Relaxed structures: Fm-3m SrCl2(111) on R-3m CsICl2(01-12)

7 cells of SrCl2(111) on 4 of CsICl2(01-12), with [12-3] along [2-1-10]; the film is strained by −3.5% and −4.2% in the plane and +5.5% along its normal. The learned potential PET-MAD placed the film on the substrate, for up to three pairs of terminations. DFT then relaxed up to 6 Å on each side of the interface, with the rest of the substrate held and the rest of the film rigid, and the same atoms of each slab alone.

The interface (110 Cl, 20 Cs, 20 I and 35 Sr atoms), relaxed in r2SCAN+rVV10:
185
Lattice="0 12.4725 0 -10.8871 -6.2363 0 0 0 56" pbc="T T F"
Cl -9.669 -3.122 7.439
Cl -9.669 3.114 7.439
Cl -4.225 3.114 7.439
Cl -4.225 9.35 7.439
I -6.113 -3.116 9.105
I -6.113 3.12 9.105
I -0.669 3.12 9.105
I -0.669 9.356 9.105
Cs -8.837 0.006 9.273
Cs -3.393 0.006 9.273
Cs -8.837 6.242 9.273
Cs -3.393 6.242 9.273
Cl -8.033 -3.114 10.856
Cl -8.033 3.122 10.856
Cl -2.59 3.122 10.856
Cl -2.59 9.359 10.856
Cl -6.081 0.005 11.568
Cl -0.637 0.005 11.568
Cl -6.081 6.242 11.568
Cl -0.637 6.242 11.568
Cs -10.717 -3.118 13.269
I -7.995 0 13.269
I -2.551 0 13.269
Cs -10.717 3.118 13.269
Cs -5.273 3.118 13.269
I -7.995 6.236 13.269
I -2.551 6.236 13.269
Cs -5.273 9.354 13.269
Cl -9.909 0 14.957
Cl -4.465 0 14.957
Cl -9.909 6.236 14.957
Cl -4.465 6.236 14.957
Cl -7.952 -3.118 15.631
Cl -7.952 3.118 15.631
Cl -2.509 3.118 15.631
Cl -2.509 9.354 15.631
I -9.866 -3.118 17.319
Cs -7.144 0 17.319
Cs -1.701 0 17.319
I -9.866 3.118 17.319
I -4.423 3.118 17.319
Cs -7.144 6.236 17.319
Cs -1.701 6.236 17.319
I -4.423 9.354 17.319
Cl -6.337 -3.118 19.007
Cl -6.337 3.118 19.007
Cl -0.893 3.118 19.007
Cl -0.893 9.354 19.007
Cl -9.824 0 19.682
Cl -4.38 0 19.682
Cl -9.824 6.236 19.682
Cl -4.38 6.236 19.682
Cs -9.016 -3.118 21.37
I -6.294 0 21.37
I -0.85 0 21.37
Cs -9.016 3.118 21.37
Cs -3.572 3.118 21.37
I -6.294 6.236 21.37
I -0.85 6.236 21.37
Cs -3.572 9.354 21.37
Cl -8.191 0.01 23.089
Cl -2.763 0.016 23.082
Cl -8.227 6.236 23.05
Cl -2.767 6.222 23.058
Cl -6.199 -3.071 23.676
Cl -0.721 3.063 23.716
Cl -0.864 9.355 23.718
Cl -6.204 3.084 23.89
Cs -5.52 6.279 25.335
I -8.067 -3.109 25.409
Cs -0.014 0.024 25.436
Cs -0.026 6.24 25.433
I -8.251 3.139 25.519
I -2.586 3.22 25.461
I -2.761 9.281 25.456
Cs -5.415 0.027 25.593
Cl -10.321 3.206 26.952
Cl -9.988 -3.103 27.072
Cl -4.466 3.551 27.134
Cl -4.732 9.222 27.068
Cl -0.833 5.194 28.946
Cl -5.591 5.961 29.025
Cl -6.98 -2.033 29.124
Cl -3.86 0.969 29.092
Cl -10.089 6.516 29.097
Cl -2.138 9.416 29.285
Cl -8.373 2.159 29.396
Sr -3.378 4.041 29.988
Sr -9.57 -3.092 30.106
Sr -4.86 8.55 30.215
Sr -7.966 4.917 30.446
Sr -1.733 -0.448 30.496
Sr -0.194 7.609 30.476
Sr -6.4 0.427 30.56
Cl -1.286 2.365 31.255
Cl -5.763 3.183 31.428
Cl -2.891 6.635 31.387
Cl -7.504 7.684 31.391
Cl -9.08 -0.531 31.507
Cl -4.338 -1.38 31.58
Cl -10.522 4.039 31.582
Cl -9.582 -3.151 33.499
Cl -1.757 -0.393 33.492
Cl -6.453 0.475 33.513
Cl -3.301 4.004 33.533
Cl -7.949 4.915 33.481
Cl -0.238 7.574 33.495
Cl -4.891 8.444 33.494
Sr -4.362 -1.327 34.605
Sr -9.028 -0.436 34.605
Sr -1.251 2.237 34.605
Sr -5.917 3.128 34.605
Sr -10.583 4.019 34.605
Sr -2.807 6.691 34.605
Sr -7.472 7.582 34.605
Cl -6.951 -2.213 35.712
Cl -3.841 1.351 35.712
Cl -8.506 2.242 35.712
Cl -0.73 4.914 35.712
Cl -5.396 5.805 35.712
Cl -10.062 6.696 35.712
Cl -2.285 9.369 35.712
Cl -4.365 -1.332 37.74
Cl -9.031 -0.441 37.74
Cl -1.254 2.232 37.74
Cl -5.92 3.123 37.74
Cl -10.586 4.014 37.74
Cl -2.809 6.686 37.74
Cl -7.475 7.577 37.74
Sr -6.954 -2.218 38.846
Sr -3.843 1.346 38.846
Sr -8.509 2.237 38.846
Sr -0.733 4.91 38.846
Sr -5.399 5.8 38.846
Sr -10.065 6.691 38.846
Sr -2.288 9.364 38.846
Cl -9.543 -3.104 39.952
Cl -1.767 -0.431 39.952
Cl -6.433 0.46 39.952
Cl -3.322 4.023 39.952
Cl -7.988 4.914 39.952
Cl -0.211 7.587 39.952
Cl -4.877 8.478 39.952
Cl -6.957 -2.223 41.981
Cl -3.846 1.341 41.981
Cl -8.512 2.232 41.981
Cl -0.736 4.904 41.981
Cl -5.402 5.795 41.981
Cl -10.068 6.686 41.981
Cl -2.291 9.359 41.981
Sr -9.546 -3.108 43.087
Sr -1.77 -0.436 43.087
Sr -6.436 0.455 43.087
Sr -3.325 4.019 43.087
Sr -7.991 4.91 43.087
Sr -0.214 7.582 43.087
Sr -4.88 8.473 43.087
Cl -4.36 -1.323 44.194
Cl -9.026 -0.432 44.194
Cl -1.249 2.24 44.194
Cl -5.915 3.131 44.194
Cl -10.581 4.022 44.194
Cl -2.804 6.695 44.194
Cl -7.47 7.586 44.194
Cl -9.554 -3.12 46.199
Cl -1.777 -0.448 46.199
Cl -6.443 0.443 46.199
Cl -3.332 4.007 46.199
Cl -7.998 4.898 46.199
Cl -0.222 7.57 46.199
Cl -4.888 8.461 46.199
Sr -4.367 -1.335 47.313
Sr -9.033 -0.444 47.313
Sr -1.257 2.229 47.313
Sr -5.923 3.119 47.313
Sr -10.589 4.01 47.313
Sr -2.812 6.683 47.313
Sr -7.478 7.574 47.313
Cl -6.958 -2.223 48.526
Cl -3.848 1.34 48.526
Cl -8.513 2.231 48.526
Cl -0.737 4.904 48.526
Cl -5.403 5.795 48.526
Cl -10.069 6.686 48.526
Cl -2.292 9.358 48.526

The strained slab of Fm-3m SrCl2(111) alone (70 Cl and 35 Sr atoms), relaxed in r2SCAN+rVV10:
105
Lattice="0 12.4725 0 -10.8871 -6.2363 0 0 0 33.6" pbc="T T F"
Cl -6.947 -2.214 7.118
Cl -3.836 1.349 7.118
Cl -8.502 2.24 7.118
Cl -0.726 4.913 7.118
Cl -5.391 5.803 7.118
Cl -10.057 6.694 7.118
Cl -2.281 9.367 7.118
Sr -9.54 -3.104 8.335
Sr -1.763 -0.432 8.335
Sr -6.429 0.459 8.335
Sr -3.319 4.023 8.335
Sr -7.985 4.914 8.335
Sr -0.208 7.587 8.335
Sr -4.874 8.477 8.335
Cl -4.353 -1.319 9.445
Cl -9.019 -0.428 9.445
Cl -1.243 2.245 9.445
Cl -5.909 3.136 9.445
Cl -10.575 4.027 9.445
Cl -2.798 6.699 9.445
Cl -7.464 7.59 9.445
Cl -9.544 -3.112 11.455
Cl -1.768 -0.439 11.455
Cl -6.434 0.451 11.455
Cl -3.323 4.015 11.455
Cl -7.989 4.906 11.455
Cl -0.212 7.579 11.455
Cl -4.878 8.47 11.455
Sr -4.358 -1.327 12.561
Sr -9.024 -0.436 12.561
Sr -1.247 2.236 12.561
Sr -5.913 3.127 12.561
Sr -10.579 4.018 12.561
Sr -2.803 6.691 12.561
Sr -7.468 7.582 12.561
Cl -6.947 -2.213 13.667
Cl -3.837 1.35 13.667
Cl -8.502 2.241 13.667
Cl -0.726 4.914 13.667
Cl -5.392 5.805 13.667
Cl -10.058 6.696 13.667
Cl -2.281 9.368 13.667
Cl -4.361 -1.332 15.696
Cl -9.027 -0.441 15.696
Cl -1.25 2.231 15.696
Cl -5.916 3.122 15.696
Cl -10.582 4.013 15.696
Cl -2.805 6.686 15.696
Cl -7.471 7.577 15.696
Sr -6.95 -2.218 16.802
Sr -3.84 1.345 16.802
Sr -8.505 2.236 16.802
Sr -0.729 4.909 16.802
Sr -5.395 5.8 16.802
Sr -10.061 6.691 16.802
Sr -2.284 9.364 16.802
Cl -9.539 -3.104 17.908
Cl -1.763 -0.431 17.908
Cl -6.429 0.459 17.908
Cl -3.318 4.023 17.908
Cl -7.984 4.914 17.908
Cl -0.207 7.587 17.908
Cl -4.873 8.477 17.908
Cl -6.953 -2.223 19.936
Cl -3.842 1.341 19.936
Cl -8.508 2.231 19.936
Cl -0.732 4.904 19.936
Cl -5.398 5.795 19.936
Cl -10.064 6.686 19.936
Cl -2.287 9.359 19.936
Sr -9.542 -3.109 21.042
Sr -1.766 -0.436 21.042
Sr -6.432 0.455 21.042
Sr -3.321 4.018 21.042
Sr -7.987 4.909 21.042
Sr -0.21 7.582 21.042
Sr -4.876 8.473 21.042
Cl -4.356 -1.324 22.15
Cl -9.022 -0.433 22.15
Cl -1.245 2.24 22.15
Cl -5.911 3.131 22.15
Cl -10.577 4.022 22.15
Cl -2.8 6.694 22.15
Cl -7.466 7.585 22.15
Cl -9.55 -3.121 24.154
Cl -1.773 -0.448 24.154
Cl -6.439 0.443 24.154
Cl -3.328 4.006 24.154
Cl -7.994 4.897 24.154
Cl -0.218 7.57 24.154
Cl -4.884 8.461 24.154
Sr -4.363 -1.335 25.268
Sr -9.029 -0.444 25.268
Sr -1.253 2.228 25.268
Sr -5.919 3.119 25.268
Sr -10.585 4.01 25.268
Sr -2.808 6.683 25.268
Sr -7.474 7.574 25.268
Cl -6.954 -2.224 26.482
Cl -3.843 1.34 26.482
Cl -8.509 2.231 26.482
Cl -0.733 4.904 26.482
Cl -5.399 5.794 26.482
Cl -10.065 6.685 26.482
Cl -2.288 9.358 26.482
